Relaxed structures: Ti6BSb2

In Ti6BSb2, a fraction x of the Ti atoms was replaced by Zr. Every composition used one cell of 9 atoms with 6 of these sites, and the atoms and the lattice relaxed.

Ti6BSb2 (P-62m), relaxed in PBEsol (VASP):
{"group": "P-62m", "cell": {"a": 6.968, "c": 3.475}, "sites": [["B", "1a", 0, 0, 0], ["Sb", "2d", "1/3", "2/3", 0.5], ["Ti", "3f", 0, 0.6256, 0], ["Ti", "3g", 0, 0.224, 0.5]]}

ZrTi5BSb2 (Amm2), relaxed in PBEsol (VASP):
{"group": "Amm2", "cell": {"a": 3.557, "b": 12.268, "c": 6.965}, "sites": [["B", "2a", 0, 0, 0.9954], ["Sb", "4e", 0.5, 0.1735, 0.5018], ["Ti", "2b", 0.5, 0, 0.773], ["Ti", "4d", 0, 0.1848, 0.8134], ["Ti", "4e", 0.5, 0.1102, 0.1076], ["Zr", "2a", 0, 0, 0.3858]]}

Zr4Ti2BSb2 (Amm2), relaxed in PBEsol (VASP):
{"group": "Amm2", "cell": {"a": 3.703, "b": 12.572, "c": 7.256}, "sites": [["B", "2a", 0, 0, 0.0121], ["Sb", "4e", 0.5, 0.1697, 0.496], ["Ti", "4e", 0.5, 0.1101, 0.1135], ["Zr", "2a", 0, 0, 0.3804], ["Zr", "2b", 0.5, 0, 0.7735], ["Zr", "4d", 0, 0.1927, 0.8075]]}

Zr5TiBSb2 (Amm2), relaxed in PBEsol (VASP):
{"group": "Amm2", "cell": {"a": 3.697, "b": 12.79, "c": 7.381}, "sites": [["B", "2a", 0, 0, 0.0169], ["Sb", "4e", 0.5, 0.1642, 0.4956], ["Ti", "2b", 0.5, 0, 0.2258], ["Zr", "2a", 0, 0, 0.6058], ["Zr", "4d", 0, 0.1927, 0.1933], ["Zr", "4e", 0.5, 0.1149, 0.8868]]}

Zr6BSb2 (P-62m), relaxed in PBEsol (VASP):
{"group": "P-62m", "cell": {"a": 7.504, "c": 3.695}, "sites": [["B", "1a", 0, 0, 0], ["Sb", "2d", "1/3", "2/3", 0.5], ["Zr", "3f", 0, 0.6075, 0], ["Zr", "3g", 0, 0.2319, 0.5]]}
